Relaxed point defects in Co3Pt5 (Cmmm)

Each is one defect in a periodic cell, named by the atoms that it adds and removes. Nearby atoms may have rearranged, and its site needn't be the most stable one. Unless it was free, the lattice is the bulk crystal's, which may come from another functional.

One interstitial Se atom (Co24Pt40Se, net moment 66.6 μB), relaxed in r2SCAN with the lattice free:
65
Lattice="-7.7503 0.0082 -7.6183 7.7503 0.0082 -7.6182 0 -7.7583 -7.6099" pbc="T T T"
Pt -1.86 -7.705 -20.926
Pt 1.814 -7.677 -20.925
Co -0.038 -7.696 -19.016
Pt -1.711 -5.83 -19.028
Pt -1.861 -7.721 -17.08
Pt 1.756 -7.644 -17.109
Co 0.007 -5.765 -17.078
Co -3.888 -5.817 -16.923
Pt -3.888 -7.713 -15.186
Co -0.015 -7.708 -15.185
Pt 3.862 -7.683 -15.244
Co 7.74 -7.708 -15.185
Pt -1.915 -5.767 -15.197
Pt 1.938 -5.743 -15.184
Pt 5.787 -5.743 -15.184
Pt 0.021 -3.832 -15.182
Pt -1.843 -1.872 -15.191
Pt 1.928 -1.894 -15.186
Co -3.888 -4.033 -15.143
Co 3.862 -5.823 -13.473
Pt -1.84 -7.685 -13.307
Pt 1.834 -7.713 -13.307
Co -3.888 -5.769 -13.28
Co -0.024 -5.771 -13.33
Pt -5.705 -3.827 -13.294
Pt -2.071 -3.827 -13.294
Co -3.888 -1.875 -13.262
Co -0.048 -1.869 -13.326
Pt 2.101 -3.816 -13.218
Pt 5.623 -3.816 -13.218
Pt -3.888 -7.744 -11.427
Co 0.012 -7.704 -11.398
Pt 3.862 -7.605 -11.386
Pt -5.789 -5.773 -11.402
Pt -1.987 -5.773 -11.402
Pt 1.685 -5.839 -11.41
Co 3.862 -4.812 -11.383
Pt -7.681 -3.824 -11.405
Co -3.888 -3.822 -11.387
Pt -0.095 -3.824 -11.405
Pt -5.774 -1.865 -11.385
Pt -2.002 -1.865 -11.385
Pt 1.64 -1.795 -11.413
Co 3.862 -2.692 -11.27
Pt 1.981 -3.881 -9.561
Pt 5.744 -3.881 -9.561
Pt -1.782 -7.652 -9.491
Pt 1.835 -7.73 -9.462
Co -3.888 -5.773 -9.512
Co -0.033 -5.773 -9.46
Pt -5.695 -3.821 -9.483
Pt -2.081 -3.821 -9.483
Co -7.713 -1.865 -9.477
Co -3.888 -1.894 -9.476
Co -0.063 -1.865 -9.477
Se 3.862 -2.167 -8.962
Pt 1.889 -5.775 -7.579
Co -3.888 -3.798 -7.558
Pt -0.047 -3.84 -7.564
Pt -1.954 -1.902 -7.567
Pt 1.817 -1.88 -7.572
Co -3.888 -1.831 -5.809
Co -0.002 -5.779 -5.711
Co 0.022 -1.877 -5.708
Pt -1.666 -1.803 -3.794
